Relaxed structures: R-3m Sb(0001) on Cm AlGa3N4(010) [wurtzite (11-20)]

7 cells of Sb(0001) on 2 of AlGa3N4(010), with [5-4-10] along [001]; the film is strained by +3.6% and −4.4% in the plane and +0.7% along its normal. The learned potential PET-MAD placed the film on the substrate, for up to three pairs of terminations. DFT then relaxed up to 6 Å on each side of the interface, with the rest of the substrate held and the rest of the film rigid, and the same atoms of each slab alone.

The interface (Al24Ga72N96Sb56), relaxed in r2SCAN+rVV10:
248
Lattice="-10.9508 0 0 -5.4764 -10.2742 0 0 0 46.08" pbc="T T F"
N -15.55 -9.629 6.692
N -10.075 -9.629 6.692
N -10.048 -4.421 6.734
N -4.573 -4.421 6.734
N -8.239 -1.91 6.748
N -2.764 -1.91 6.748
N -13.671 -7.058 6.8
N -8.196 -7.058 6.8
Ga -8.414 -5.245 6.942
Ga -2.938 -5.245 6.942
Ga -8.394 -0.103 6.944
Ga -2.919 -0.103 6.944
Ga -9.869 -7.825 6.957
Ga -4.394 -7.825 6.957
Al -9.859 -2.663 6.976
Al -4.383 -2.663 6.976
Ga -10.977 -10.272 8.261
Ga -5.502 -10.272 8.261
N -12.781 -9.584 8.301
N -7.306 -9.584 8.301
Al -12.762 -7.685 8.293
Al -7.287 -7.685 8.293
N -10.992 -7.071 8.311
N -5.516 -7.071 8.311
Ga -10.965 -5.12 8.261
Ga -5.49 -5.12 8.261
N -12.778 -4.493 8.303
N -7.302 -4.493 8.303
Ga -7.282 -2.554 8.272
Ga -1.807 -2.554 8.272
N -10.915 -1.951 8.326
N -5.44 -1.951 8.326
Ga -13.69 -10.26 9.918
Ga -8.214 -10.26 9.918
N -15.528 -9.641 9.881
N -10.052 -9.641 9.881
Ga -10.033 -7.693 9.918
Ga -4.557 -7.693 9.918
N -13.644 -7.101 9.9
N -8.168 -7.101 9.9
Ga -8.221 -5.138 9.912
Ga -2.745 -5.138 9.912
N -10.043 -4.46 9.886
N -4.568 -4.46 9.886
Al -10.03 -2.558 9.918
Al -4.554 -2.558 9.918
N -8.238 -1.939 9.894
N -2.763 -1.939 9.894
N -12.769 -9.585 11.475
N -7.293 -9.585 11.475
Al -12.774 -7.687 11.475
Al -7.298 -7.687 11.475
N -10.986 -7.069 11.475
N -5.511 -7.069 11.475
Ga -10.942 -5.117 11.475
Ga -5.466 -5.117 11.475
N -12.775 -4.5 11.475
N -7.3 -4.5 11.475
Ga -7.299 -2.556 11.475
Ga -1.824 -2.556 11.475
N -10.91 -1.962 11.475
N -5.435 -1.962 11.475
Ga -5.476 -0.001 11.475
Ga 0 -0.001 11.475
Ga -13.68 -10.254 13.056
Ga -8.204 -10.254 13.056
N -15.513 -9.637 13.056
N -10.038 -9.637 13.056
Ga -10.037 -7.693 13.056
Ga -4.562 -7.693 13.056
N -13.648 -7.099 13.056
N -8.173 -7.099 13.056
Ga -8.214 -5.138 13.056
Ga -2.738 -5.138 13.056
N -10.03 -4.448 13.056
N -4.555 -4.448 13.056
Al -10.036 -2.55 13.056
Al -4.56 -2.55 13.056
N -8.248 -1.932 13.056
N -2.773 -1.932 13.056
N -12.769 -9.585 14.636
N -7.293 -9.585 14.636
Al -12.774 -7.687 14.636
Al -7.298 -7.687 14.636
N -10.986 -7.069 14.636
N -5.511 -7.069 14.636
Ga -10.942 -5.117 14.636
Ga -5.466 -5.117 14.636
N -12.775 -4.5 14.636
N -7.3 -4.5 14.636
Ga -7.299 -2.556 14.636
Ga -1.824 -2.556 14.636
N -10.91 -1.962 14.636
N -5.435 -1.962 14.636
Ga -5.476 -0.001 14.636
Ga 0 -0.001 14.636
Ga -13.68 -10.254 16.217
Ga -8.204 -10.254 16.217
N -15.513 -9.637 16.217
N -10.038 -9.637 16.217
Ga -10.037 -7.693 16.217
Ga -4.562 -7.693 16.217
N -13.648 -7.099 16.217
N -8.173 -7.099 16.217
Ga -8.214 -5.138 16.217
Ga -2.738 -5.138 16.217
N -10.03 -4.448 16.217
N -4.555 -4.448 16.217
Al -10.036 -2.55 16.217
Al -4.56 -2.55 16.217
N -8.248 -1.932 16.217
N -2.773 -1.932 16.217
N -12.769 -9.585 17.798
N -7.293 -9.585 17.798
Al -12.774 -7.687 17.798
Al -7.298 -7.687 17.798
N -10.986 -7.069 17.798
N -5.511 -7.069 17.798
Ga -10.942 -5.117 17.798
Ga -5.466 -5.117 17.798
N -12.775 -4.5 17.798
N -7.3 -4.5 17.798
Ga -7.299 -2.556 17.798
Ga -1.824 -2.556 17.798
N -10.91 -1.962 17.798
N -5.435 -1.962 17.798
Ga -5.476 -0.001 17.798
Ga 0 -0.001 17.798
Ga -13.68 -10.258 19.376
Ga -8.204 -10.248 19.381
N -15.51 -9.638 19.371
N -10.036 -9.628 19.374
Ga -10.036 -7.687 19.383
Ga -4.564 -7.697 19.371
N -13.652 -7.091 19.368
N -8.179 -7.094 19.377
Ga -8.214 -5.136 19.386
Ga -2.737 -5.133 19.379
N -10.032 -4.455 19.385
N -4.553 -4.449 19.372
Al -10.03 -2.554 19.376
Al -4.555 -2.549 19.367
N -8.243 -1.934 19.379
N -2.767 -1.927 19.371
Ga -10.95 -10.266 20.949
N -12.77 -9.591 20.947
Al -12.767 -7.692 20.925
N -5.51 -7.068 20.933
Ga -5.484 -5.12 20.939
Ga -1.801 -2.537 20.942
N -10.892 -1.967 20.948
N -5.438 -1.949 20.921
Ga -0.003 -0.006 20.949
N -7.296 -9.586 20.951
Al -7.299 -7.686 20.953
N -10.98 -7.062 20.974
Ga -10.936 -5.112 20.973
N -12.763 -4.483 20.956
N -7.319 -4.502 20.971
Ga -7.296 -2.56 20.958
N -15.496 -9.638 22.515
N -10.023 -9.59 22.543
Ga -4.556 -7.705 22.529
N -13.662 -7.052 22.486
Ga -2.757 -5.103 22.516
N -4.549 -4.426 22.501
Al -4.542 -2.528 22.505
N -2.774 -1.906 22.507
Ga -8.195 -10.226 22.582
Ga -10.022 -7.664 22.573
N -8.182 -7.084 22.556
Ga -8.206 -5.129 22.615
N -10.047 -4.462 22.594
Al -10.039 -2.552 22.576
N -8.249 -1.949 22.57
Ga -8.217 -0.005 22.55
Al -12.738 -7.757 23.905
Al -7.141 -7.75 23.991
Ga -5.52 -5.21 23.989
Ga -7.131 -2.657 23.993
Ga -1.781 -2.515 24.033
N -5.424 -1.88 23.976
Ga -5.612 -0.055 23.962
Ga -0.059 -0.051 24.035
N -7.256 -9.555 24.09
N -12.786 -9.548 24.056
N -5.456 -7.066 24.052
N -11.052 -7.005 24.145
Ga -11.021 -5.077 24.146
N -7.253 -4.505 24.142
N -10.962 -1.933 24.05
N -12.862 -4.452 24.157
Sb -3.293 -5.01 25.851
Sb -10.718 -8.211 26.058
Sb -15.087 -9.755 26.347
Sb -2.631 -1.034 26.381
Sb -10.333 -3.956 26.528
Sb -7.342 -6.834 26.649
Sb -6.598 -2.542 26.781
Sb -13.389 -7.567 27.153
Sb -6.53 -9.322 27.941
Sb -1.888 -3.452 27.858
Sb -5.028 -0.535 27.99
Sb -9.739 -6.325 28.072
Sb -5.632 -4.991 28.079
Sb -8.985 -1.784 28.069
Sb -4.399 -2.866 30.245
Sb -9.074 -8.808 30.317
Sb -5.165 -7.296 30.282
Sb -12.23 -5.851 30.298
Sb -8.269 -4.405 30.261
Sb -11.436 -1.452 30.309
Sb -7.507 -0.017 30.294
Sb -15.392 -9.743 31.804
Sb -11.481 -8.276 31.804
Sb -7.57 -6.808 31.804
Sb -3.659 -5.34 31.804
Sb -10.698 -3.872 31.804
Sb -6.787 -2.405 31.804
Sb -2.876 -0.937 31.804
Sb -6.749 -9.267 34.084
Sb -13.789 -7.799 34.084
Sb -9.877 -6.331 34.084
Sb -5.966 -4.863 34.084
Sb -2.055 -3.396 34.084
Sb -9.095 -1.928 34.084
Sb -5.184 -0.46 34.084
Sb -13.065 -10.214 35.584
Sb -9.154 -8.746 35.584
Sb -5.242 -7.279 35.584
Sb -12.282 -5.811 35.584
Sb -8.371 -4.343 35.584
Sb -4.46 -2.875 35.584
Sb -11.5 -1.407 35.584
Sb -15.497 -9.654 37.938
Sb -11.585 -8.186 37.938
Sb -7.674 -6.718 37.938
Sb -3.763 -5.25 37.938
Sb -10.803 -3.783 37.938
Sb -6.892 -2.315 37.938
Sb -2.981 -0.847 37.938
Sb -6.942 -9.14 39.449
Sb -13.982 -7.672 39.449
Sb -10.071 -6.205 39.449
Sb -6.16 -4.737 39.449
Sb -2.249 -3.269 39.449
Sb -9.289 -1.801 39.449
Sb -5.377 -0.334 39.449

The strained slab of R-3m Sb(0001) alone (Sb56), relaxed in r2SCAN+rVV10:
56
Lattice="-10.9508 0 0 -5.4764 -10.2742 0 0 0 26.88" pbc="T T F"
Sb -15.135 -9.824 6.926
Sb -11.222 -8.357 6.927
Sb -7.311 -6.888 6.925
Sb -3.401 -5.422 6.929
Sb -10.44 -3.953 6.928
Sb -6.53 -2.486 6.927
Sb -2.619 -1.017 6.928
Sb -6.579 -9.311 8.448
Sb -13.619 -7.846 8.449
Sb -9.707 -6.377 8.448
Sb -5.797 -4.909 8.449
Sb -1.886 -3.441 8.449
Sb -8.925 -1.972 8.449
Sb -5.016 -0.506 8.449
Sb -12.927 -10.205 10.798
Sb -9.016 -8.737 10.798
Sb -5.105 -7.269 10.798
Sb -12.145 -5.801 10.798
Sb -8.234 -4.333 10.798
Sb -4.322 -2.866 10.798
Sb -11.362 -1.398 10.798
Sb -15.332 -9.692 12.301
Sb -11.421 -8.224 12.301
Sb -7.51 -6.756 12.301
Sb -3.598 -5.288 12.301
Sb -10.638 -3.821 12.301
Sb -6.727 -2.353 12.301
Sb -2.816 -0.885 12.301
Sb -6.689 -9.215 14.58
Sb -13.728 -7.747 14.58
Sb -9.817 -6.279 14.58
Sb -5.906 -4.811 14.58
Sb -1.995 -3.344 14.58
Sb -9.034 -1.876 14.58
Sb -5.123 -0.408 14.58
Sb -13.004 -10.162 16.08
Sb -9.093 -8.694 16.08
Sb -5.182 -7.227 16.08
Sb -12.222 -5.759 16.08
Sb -8.31 -4.291 16.08
Sb -4.399 -2.824 16.08
Sb -11.439 -1.356 16.08
Sb -15.436 -9.602 18.435
Sb -11.525 -8.134 18.435
Sb -7.614 -6.666 18.435
Sb -3.703 -5.199 18.435
Sb -10.742 -3.731 18.435
Sb -6.831 -2.263 18.435
Sb -2.92 -0.795 18.435
Sb -6.882 -9.088 19.945
Sb -13.922 -7.62 19.945
Sb -10.011 -6.153 19.945
Sb -6.1 -4.685 19.945
Sb -2.188 -3.217 19.945
Sb -9.228 -1.749 19.945
Sb -5.317 -0.282 19.945
